Relaxed surfaces of SiReTc2 (P4/mmm)

Miller indices refer to the conventional cell with roughly a = 2.9 Å, c = 6.4 Å. A slab's termination, or an adsorbate's site, needn't be the most stable one. Unless it was free, the lattice is the bulk crystal's, which may come from another functional.

A (102) slab (7 Re, 7 Si and 14 Tc atoms), relaxed in r2SCAN:
28
Lattice="2.9188 0 0 0 8.6393 0 0 0 27.5971" pbc="T T F"
Tc 1.459 0.001 7.208
Si 0 6.571 7.249
Tc 1.459 4.501 7.454
Re 0 2.259 7.56
Re 0 0.425 9.376
Si 0 4.775 9.44
Tc 1.459 6.824 9.36
Tc 1.459 2.696 9.656
Re 0 7.233 11.497
Tc 1.459 4.927 11.569
Tc 1.459 0.789 11.746
Si 0 2.872 11.77
Si 0 0.751 13.799
Tc 1.459 2.851 13.815
Re 0 5.07 13.799
Tc 1.459 7.289 13.782
Si 0 7.269 15.827
Tc 1.459 0.712 15.851
Tc 1.459 5.214 16.029
Re 0 2.908 16.101
Tc 1.459 7.445 17.941
Re 0 1.077 18.221
Tc 1.459 3.317 18.237
Si 0 5.366 18.157
Re 0 7.882 20.037
Tc 1.459 5.64 20.143
Si 0 3.569 20.349
Tc 1.459 1.5 20.389

A (001) slab (4 Re, 4 Si and 8 Tc atoms), relaxed in r2SCAN:
16
Lattice="4.1277 0 0 0 4.1277 0 0 0 27.2576" pbc="T T F"
Si 0 0 7.545
Tc 2.064 0 8.793
Tc 0 2.064 8.793
Re 2.064 2.064 10.32
Re 0 0 10.481
Tc 2.064 0 12.169
Tc 0 2.064 12.169
Si 2.064 2.064 13.604
Si 0 0 13.654
Tc 2.064 0 15.089
Tc 0 2.064 15.089
Re 2.064 2.064 16.777
Re 0 0 16.937
Tc 2.064 0 18.464
Tc 0 2.064 18.464
Si 2.064 2.064 19.713

A (103) slab (14 Re, 14 Si and 28 Tc atoms), relaxed in r2SCAN:
56
Lattice="5.8375 0 0 0 10.8275 0 0 0 26.5379" pbc="T T F"
Si 0 0.376 7.384
Tc 1.544 2.216 7.466
Tc 4.293 2.216 7.466
Re 0 4.119 8.323
Re 2.919 4.244 8.408
Tc 1.452 6.368 8.799
Tc 4.386 6.368 8.799
Si 0 8.408 9.032
Si 2.919 8.396 8.991
Tc 1.48 10.425 9.146
Tc 4.357 10.425 9.146
Re 2.919 1.85 9.606
Re 0 1.876 9.629
Tc 1.452 4.075 10.479
Tc 4.385 4.075 10.479
Si 0 6.202 10.809
Si 2.919 6.207 10.787
Tc 1.463 8.277 11.102
Tc 4.374 8.277 11.102
Re 0 10.52 11.278
Re 2.919 10.544 11.375
Tc 1.453 1.783 12.022
Tc 4.384 1.783 12.022
Si 2.919 3.8 12.55
Si 0 3.802 12.553
Tc 1.463 5.808 12.864
Tc 4.375 5.808 12.864
Re 0 7.982 13.269
Re 2.919 7.977 13.269
Tc 1.456 10.151 13.674
Tc 4.382 10.151 13.674
Si 0 1.332 13.988
Si 2.919 1.33 13.985
Tc 1.466 3.349 14.516
Tc 4.372 3.349 14.516
Re 0 5.416 15.163
Re 2.919 5.439 15.26
Tc 1.456 7.682 15.436
Tc 4.382 7.682 15.436
Si 2.919 9.758 15.729
Si 0 9.752 15.751
Tc 1.467 1.057 16.059
Tc 4.371 1.057 16.059
Re 0 3.282 16.932
Re 2.919 3.256 16.909
Tc 1.439 5.535 17.391
Tc 4.399 5.535 17.391
Si 0 7.563 17.547
Si 2.919 7.552 17.505
Tc 1.467 9.592 17.739
Tc 4.371 9.592 17.739
Re 0 0.888 18.13
Re 2.919 1.013 18.215
Tc 1.375 2.916 19.072
Tc 4.463 2.916 19.072
Si 2.919 4.756 19.153

A (110) slab (7 Re, 7 Si and 14 Tc atoms), relaxed in r2SCAN:
28
Lattice="4.1277 0 0 0 6.3688 0 0 0 26.9032" pbc="T T F"
Si 0 0 7.098
Tc 2.064 1.536 7.284
Tc 2.064 4.832 7.284
Re 0 3.184 7.5
Si 2.064 0 9.241
Tc 0 1.433 9.321
Tc 0 4.936 9.321
Re 2.064 3.184 9.35
Re 0 3.184 11.317
Si 0 0 11.449
Tc 2.064 1.456 11.386
Tc 2.064 4.912 11.386
Si 2.064 0 13.452
Tc 0 1.493 13.452
Re 2.064 3.184 13.452
Tc 0 4.876 13.452
Si 0 0 15.455
Tc 2.064 1.456 15.517
Tc 2.064 4.912 15.517
Re 0 3.184 15.586
Tc 0 1.433 17.582
Re 2.064 3.184 17.553
Tc 0 4.936 17.582
Si 2.064 0 17.662
Re 0 3.184 19.403
Tc 2.064 1.536 19.619
Tc 2.064 4.832 19.619
Si 0 0 19.805
